Relaxed structures: Fm-3m SrF2(111) on P-3m1 Pr2O3(0001)

7 cells of SrF2(111) on 7 of Pr2O3(0001), with [3-2-1] along [5-4-10]; the film is strained by −4.9% and −4.9% in the plane and +4.9% along its normal. The learned potential PET-MAD placed the film on the substrate, for up to three pairs of terminations. DFT then relaxed up to 6 Å on each side of the interface, with the rest of the substrate held and the rest of the film rigid, and the same atoms of each slab alone.

The interface (84 F, 63 O, 42 Pr and 42 Sr atoms), relaxed in r2SCAN+rVV10:
231
Lattice="-1.9409 10.0852 0 -7.7636 -6.7234 0 0 0 51.2" pbc="T T F"
O -7.764 -4.485 6.636
O -5.823 -1.123 6.636
O -1.942 -1.123 6.636
O -7.764 2.239 6.636
O -3.883 2.239 6.636
O -5.823 5.6 6.636
O -1.942 5.6 6.636
Pr -7.766 -2.245 7.293
Pr -3.884 -2.245 7.293
Pr -5.825 1.116 7.293
Pr -1.943 1.116 7.293
Pr -7.766 4.478 7.293
Pr -3.884 4.478 7.293
Pr -1.943 7.84 7.293
O -7.761 -6.717 8.846
O -5.82 -3.355 8.846
O -7.761 0.006 8.846
O -3.879 0.006 8.846
O -5.82 3.368 8.846
O -1.938 3.368 8.846
O -3.879 6.73 8.846
Pr -7.766 -4.484 10.36
Pr -5.825 -1.122 10.36
Pr -1.943 -1.122 10.36
Pr -7.766 2.24 10.36
Pr -3.884 2.24 10.36
Pr -5.825 5.601 10.36
Pr -1.943 5.601 10.36
O -7.762 -2.24 11.043
O -3.88 -2.24 11.043
O -5.821 1.121 11.043
O -1.939 1.121 11.043
O -7.762 4.483 11.043
O -3.88 4.483 11.043
O -1.939 7.845 11.043
O -7.764 -4.482 12.835
O -5.823 -1.121 12.835
O -1.941 -1.121 12.835
O -7.764 2.241 12.835
O -3.882 2.241 12.835
O -5.823 5.603 12.835
O -1.941 5.603 12.835
Pr -7.764 -2.241 13.484
Pr -3.882 -2.241 13.484
Pr -5.823 1.121 13.484
Pr -1.941 1.121 13.484
Pr -7.764 4.482 13.484
Pr -3.882 4.482 13.484
Pr -1.941 7.844 13.484
O -5.823 -3.362 14.971
O -7.764 0 14.971
O -3.882 0 14.971
O 0 0 14.971
O -5.823 3.362 14.971
O -1.941 3.362 14.971
O -3.882 6.724 14.971
Pr -7.764 -4.482 16.458
Pr -5.823 -1.121 16.458
Pr -1.941 -1.121 16.458
Pr -7.764 2.241 16.458
Pr -3.882 2.241 16.458
Pr -5.823 5.603 16.458
Pr -1.941 5.603 16.458
O -7.764 -2.241 17.107
O -3.882 -2.241 17.107
O -5.823 1.121 17.107
O -1.941 1.121 17.107
O -7.764 4.482 17.107
O -3.882 4.482 17.107
O -1.941 7.844 17.107
O -5.764 -1.117 18.835
O -3.855 2.251 18.795
O -7.751 -4.465 18.887
O -1.97 -1.169 18.866
O -1.909 5.635 18.851
O -7.793 2.233 19.012
O -5.889 5.599 19.006
Pr -7.724 -2.199 19.503
Pr -5.749 1.126 19.518
Pr -1.961 1.099 19.481
Pr -3.863 4.475 19.492
Pr -3.899 -2.222 19.593
Pr -7.829 4.46 19.62
Pr -2.006 7.827 19.571
O -3.813 0.141 21.012
O -0.369 0.116 20.981
O -5.519 3.185 21.019
O -3.772 6.44 20.969
O -6.043 -3.124 21.085
O -7.49 -0.055 21.109
O -1.84 3.507 21.113
O -7.758 4.315 22.246
Pr -7.742 -4.43 22.416
Pr -5.748 5.527 22.403
Pr -7.579 1.998 22.495
Pr -2.039 5.557 22.533
Pr -5.794 -1.185 22.612
Pr -1.827 -0.902 22.58
Pr -3.87 2.251 22.562
O -3.731 -2.281 22.729
O -1.89 7.845 22.763
O -1.906 1.326 23.328
O -5.651 1.023 23.394
O -3.925 4.481 23.357
O -7.783 -2.02 23.759
F -7.218 -4.775 24.683
F -6.528 5.208 24.746
F -0.92 -0.415 25.007
F -7.72 1.356 24.997
F -4.629 -1.339 25.124
F -3.882 2.391 25.122
F -3.224 6.462 25.095
Sr -1.661 1.925 25.781
Sr -5.406 0.793 25.921
Sr -4.526 4.555 25.883
Sr -5.912 -3.173 25.999
Sr -8.818 -0.596 25.972
Sr -8.44 3.303 26.097
Sr -2.374 -1.796 26.207
F -2.224 4.155 26.692
F -6.169 2.945 26.844
F -6.704 -1.06 26.916
F -3.124 0.364 26.917
F -5.657 6.505 26.986
F -1.965 8.135 27.042
F -7.331 -4.798 27.14
F -8.904 -0.719 28.537
F -5.335 0.746 28.525
F -4.645 4.541 28.515
F -5.846 -3.105 28.582
F -2.275 -1.71 28.621
F -1.74 2.134 28.589
F -8.335 3.149 28.587
Sr -6.679 -1.037 29.496
Sr -3.1 0.406 29.496
Sr -6.11 2.821 29.47
Sr -2.489 4.224 29.478
Sr -5.581 6.603 29.523
Sr -1.96 8.084 29.529
Sr -7.261 -4.87 29.551
F -8.067 -2.805 30.433
F -4.462 -1.364 30.433
F -0.858 0.077 30.433
F -7.512 1.037 30.433
F -3.908 2.478 30.433
F -6.958 4.879 30.433
F -3.353 6.32 30.433
F -7.234 -4.885 32.074
F -6.68 -1.043 32.074
F -3.075 0.398 32.074
F -6.125 2.799 32.074
F -2.521 4.24 32.074
F -5.57 6.641 32.074
F -1.966 8.082 32.074
Sr -8.066 -2.804 33.003
Sr -4.462 -1.363 33.003
Sr -0.857 0.077 33.003
Sr -7.511 1.038 33.003
Sr -3.907 2.479 33.003
Sr -6.957 4.88 33.003
Sr -3.352 6.321 33.003
F -5.849 -3.125 33.931
F -2.244 -1.684 33.931
F -8.899 -0.724 33.931
F -5.294 0.717 33.931
F -1.69 2.158 33.931
F -8.344 3.118 33.931
F -4.74 4.559 33.931
F -8.066 -2.804 35.572
F -4.462 -1.363 35.572
F -0.857 0.078 35.572
F -7.511 1.038 35.572
F -3.907 2.479 35.572
F -6.957 4.88 35.572
F -3.352 6.321 35.572
Sr -5.848 -3.124 36.5
Sr -2.243 -1.683 36.5
Sr -8.898 -0.723 36.5
Sr -5.293 0.718 36.5
Sr -1.689 2.159 36.5
Sr -8.343 3.119 36.5
Sr -4.739 4.56 36.5
F -7.235 -4.886 37.429
F -6.681 -1.044 37.429
F -3.076 0.397 37.429
F -6.126 2.798 37.429
F -2.522 4.239 37.429
F -5.572 6.64 37.429
F -1.967 8.081 37.429
F -5.848 -3.124 39.07
F -2.243 -1.683 39.07
F -8.898 -0.723 39.07
F -5.293 0.718 39.07
F -1.689 2.159 39.07
F -8.343 3.119 39.07
F -4.739 4.56 39.07
Sr -7.238 -4.885 40.001
Sr -6.684 -1.043 40.001
Sr -3.079 0.398 40.001
Sr -6.129 2.799 40.001
Sr -2.525 4.24 40.001
Sr -5.575 6.641 40.001
Sr -1.97 8.082 40.001
F -8.066 -2.804 40.935
F -4.462 -1.364 40.935
F -0.857 0.077 40.935
F -7.512 1.038 40.935
F -3.907 2.478 40.935
F -6.957 4.88 40.935
F -3.353 6.32 40.935
F -7.233 -4.888 42.544
F -6.678 -1.046 42.544
F -3.074 0.395 42.544
F -6.124 2.796 42.544
F -2.519 4.237 42.544
F -5.569 6.638 42.544
F -1.965 8.079 42.544
Sr -8.067 -2.809 43.488
Sr -4.462 -1.368 43.488
Sr -0.858 0.072 43.488
Sr -7.512 1.033 43.488
Sr -3.908 2.474 43.488
Sr -6.957 4.875 43.488
Sr -3.353 6.316 43.488
F -5.847 -3.127 44.426
F -2.243 -1.686 44.426
F -8.897 -0.726 44.426
F -5.293 0.715 44.426
F -1.688 2.156 44.426
F -8.342 3.116 44.426
F -4.738 4.557 44.426

The strained slab of Fm-3m SrF2(111) alone (84 F and 42 Sr atoms), relaxed in r2SCAN+rVV10:
126
Lattice="-1.9409 10.0852 0 -7.7636 -6.7234 0 0 0 33.6" pbc="T T F"
F -8.015 -2.843 7.126
F -4.412 -1.403 7.133
F -0.807 0.036 7.132
F -7.46 0.997 7.132
F -3.857 2.438 7.128
F -6.905 4.838 7.129
F -3.303 6.281 7.132
Sr -5.798 -3.164 8.066
Sr -2.195 -1.723 8.072
Sr -8.85 -0.763 8.068
Sr -5.245 0.677 8.071
Sr -1.639 2.119 8.065
Sr -8.293 3.078 8.067
Sr -4.69 4.518 8.068
F -7.184 -4.926 9.008
F -6.631 -1.084 9.01
F -3.024 0.358 9.007
F -6.075 2.757 9.012
F -2.47 4.198 9.01
F -5.524 6.6 9.01
F -1.916 8.042 9.009
F -5.799 -3.164 10.619
F -2.194 -1.724 10.617
F -8.85 -0.763 10.617
F -5.245 0.677 10.616
F -1.638 2.119 10.618
F -8.294 3.081 10.617
F -4.689 4.52 10.617
Sr -7.187 -4.924 11.549
Sr -6.632 -1.084 11.549
Sr -3.027 0.358 11.55
Sr -2.473 4.199 11.548
Sr -1.919 8.042 11.55
Sr -6.078 2.759 11.55
Sr -5.524 6.601 11.551
F -8.018 -2.844 12.481
F -4.414 -1.403 12.481
F -0.809 0.038 12.481
F -7.464 0.998 12.481
F -3.859 2.439 12.481
F -6.909 4.84 12.481
F -3.305 6.281 12.481
F -7.186 -4.924 14.122
F -6.631 -1.082 14.122
F -3.026 0.359 14.122
F -6.077 2.76 14.122
F -2.472 4.201 14.122
F -5.522 6.602 14.122
F -1.917 8.043 14.122
Sr -8.017 -2.843 15.05
Sr -4.413 -1.402 15.05
Sr -0.808 0.039 15.05
Sr -7.463 0.999 15.05
Sr -3.858 2.44 15.05
Sr -6.908 4.841 15.05
Sr -3.304 6.282 15.05
F -5.8 -3.164 15.979
F -2.196 -1.723 15.979
F -8.85 -0.763 15.979
F -5.246 0.678 15.979
F -1.641 2.119 15.979
F -8.296 3.079 15.979
F -4.691 4.52 15.979
F -8.017 -2.843 17.62
F -4.413 -1.402 17.62
F -0.808 0.039 17.62
F -7.463 0.999 17.62
F -3.858 2.44 17.62
F -6.908 4.841 17.62
F -3.304 6.282 17.62
Sr -5.799 -3.163 18.548
Sr -2.195 -1.722 18.548
Sr -8.849 -0.762 18.548
Sr -5.245 0.679 18.548
Sr -1.64 2.12 18.548
Sr -8.295 3.08 18.548
Sr -4.69 4.521 18.548
F -7.187 -4.925 19.477
F -6.632 -1.083 19.477
F -3.027 0.358 19.477
F -6.077 2.759 19.477
F -2.473 4.2 19.477
F -5.523 6.601 19.477
F -1.918 8.042 19.477
F -5.799 -3.163 21.117
F -2.195 -1.722 21.117
F -8.849 -0.762 21.117
F -5.245 0.679 21.117
F -1.64 2.12 21.117
F -8.295 3.08 21.117
F -4.69 4.521 21.117
Sr -7.19 -4.924 22.049
Sr -6.635 -1.082 22.049
Sr -3.031 0.359 22.049
Sr -6.08 2.76 22.049
Sr -2.476 4.201 22.049
Sr -5.526 6.602 22.049
Sr -1.921 8.043 22.049
F -8.018 -2.843 22.982
F -4.413 -1.402 22.982
F -0.809 0.038 22.982
F -7.463 0.999 22.982
F -3.858 2.44 22.982
F -6.909 4.841 22.982
F -3.304 6.282 22.982
F -7.184 -4.927 24.592
F -6.63 -1.085 24.592
F -3.025 0.356 24.592
F -6.075 2.757 24.592
F -2.471 4.198 24.592
F -5.521 6.599 24.592
F -1.916 8.04 24.592
Sr -8.018 -2.848 25.535
Sr -4.414 -1.407 25.535
Sr -0.809 0.034 25.535
Sr -7.463 0.994 25.535
Sr -3.859 2.435 25.535
Sr -6.909 4.836 25.535
Sr -3.304 6.277 25.535
F -5.798 -3.166 26.474
F -2.194 -1.725 26.474
F -8.848 -0.765 26.474
F -5.244 0.676 26.474
F -1.639 2.117 26.474
F -8.294 3.077 26.474
F -4.689 4.518 26.474
